Relaxed structures: P63/mmc Ru(10-10) on Fm-3m BaO(100)

4 cells of Ru(10-10) on 3 of BaO(100), with [1-210] along [001]; the film is strained by +2.2% and −3.0% in the plane and +0.4% along its normal. The learned potential PET-MAD placed the film on the substrate, for up to three pairs of terminations. DFT then relaxed up to 6 Å on each side of the interface, with the rest of the substrate held and the rest of the film rigid, and the same atoms of each slab alone.

The interface (Ba21O21Ru40), relaxed in r2SCAN+rVV10:
82
Lattice="3.9007 3.9007 0 -7.8013 3.9007 0 0 0 43.2" pbc="T T F"
Ba -3.901 3.9 7.03
Ba 0 3.9 7.03
Ba 3.9 3.9 7.03
O -1.955 1.942 7.168
O -5.856 5.843 7.168
O -1.955 5.843 7.168
O -0.007 0.004 9.701
O -3.908 3.905 9.701
O -0.007 3.905 9.701
Ba -1.947 1.954 9.759
Ba 1.953 1.954 9.759
Ba -1.947 5.855 9.759
Ba 0 0 12.54
O -1.95 1.95 12.54
O 1.95 1.95 12.54
Ba -3.901 3.901 12.54
Ba 0 3.901 12.54
O -1.95 5.851 12.54
O 0 0 15.298
Ba -1.95 1.95 15.298
Ba 1.95 1.95 15.298
O -3.901 3.901 15.298
O 0 3.901 15.298
Ba -1.95 5.851 15.298
Ba 0 0 18.056
O -1.95 1.95 18.056
O 1.95 1.95 18.056
Ba -3.901 3.901 18.056
Ba 0 3.901 18.056
O -1.95 5.851 18.056
O -7.797 3.903 20.733
Ba -5.849 5.851 20.747
Ba -1.931 1.934 20.845
Ba -1.964 5.868 20.844
O -3.811 3.816 20.87
O -0.082 3.988 20.869
O -5.837 5.861 23.157
Ba -7.796 3.899 23.55
Ba 0.054 3.856 23.659
Ba -3.939 3.953 23.658
O -1.827 1.848 23.96
O -2.046 5.964 23.96
Ru -1.568 1.595 26.025
Ru -2.294 6.213 26.023
Ru 0.571 3.363 26.347
Ru -4.427 4.444 26.348
Ru -3.881 1.953 26.995
Ru -1.929 3.906 27.003
Ru -6.893 4.801 26.959
Ru -4.766 6.909 26.959
Ru -0.468 2.43 28.53
Ru -5.362 3.416 28.526
Ru 1.503 4.393 28.525
Ru -3.391 5.379 28.531
Ru -2.895 2.921 29.268
Ru -7.78 3.905 29.283
Ru -0.963 4.888 29.268
Ru -5.83 5.855 29.253
Ru -1.44 1.466 30.877
Ru 0.509 3.416 30.852
Ru -4.367 4.393 30.852
Ru -2.418 6.343 30.877
Ru -3.879 1.954 31.629
Ru -1.929 3.905 31.629
Ru -6.805 4.88 31.629
Ru -4.855 6.83 31.629
Ru -0.467 2.441 33.215
Ru -5.342 3.416 33.215
Ru 1.484 4.391 33.215
Ru -3.392 5.367 33.215
Ru -2.904 2.928 33.982
Ru -7.78 3.903 33.982
Ru -0.953 4.878 33.982
Ru -5.829 5.853 33.982
Ru -1.44 1.465 35.521
Ru 0.51 3.416 35.521
Ru -4.366 4.391 35.521
Ru -2.415 6.341 35.521
Ru -3.878 1.955 36.196
Ru -1.928 3.906 36.196
Ru -6.804 4.881 36.196
Ru -4.853 6.831 36.196

The strained slab of P63/mmc Ru(10-10) alone (Ru40), relaxed in r2SCAN+rVV10:
40
Lattice="3.9007 3.9007 0 -7.8013 3.9007 0 0 0 23.04" pbc="T T F"
Ru -1.438 1.47 6.515
Ru 0.512 3.42 6.515
Ru -4.363 4.395 6.515
Ru -2.413 6.346 6.515
Ru -3.876 1.957 7.253
Ru -1.925 3.907 7.253
Ru -6.801 4.882 7.253
Ru -4.851 6.833 7.253
Ru -0.463 2.445 8.784
Ru -5.338 3.42 8.784
Ru 1.488 4.395 8.784
Ru -3.388 5.37 8.784
Ru -2.901 2.932 9.549
Ru -7.776 3.907 9.549
Ru -0.95 4.883 9.549
Ru -5.826 5.858 9.549
Ru -1.438 1.47 11.136
Ru 0.513 3.42 11.136
Ru -4.363 4.395 11.136
Ru -2.413 6.345 11.136
Ru -3.875 1.957 11.899
Ru -1.925 3.908 11.899
Ru -6.801 4.883 11.899
Ru -4.851 6.833 11.899
Ru -0.463 2.444 13.484
Ru -5.339 3.419 13.484
Ru 1.488 4.394 13.484
Ru -3.388 5.369 13.484
Ru -2.9 2.93 14.252
Ru -7.776 3.906 14.252
Ru -0.95 4.881 14.252
Ru -5.825 5.856 14.252
Ru -1.436 1.468 15.79
Ru 0.514 3.418 15.79
Ru -4.362 4.394 15.79
Ru -2.412 6.344 15.79
Ru -3.874 1.958 16.465
Ru -1.924 3.909 16.465
Ru -6.8 4.884 16.465
Ru -4.849 6.834 16.465
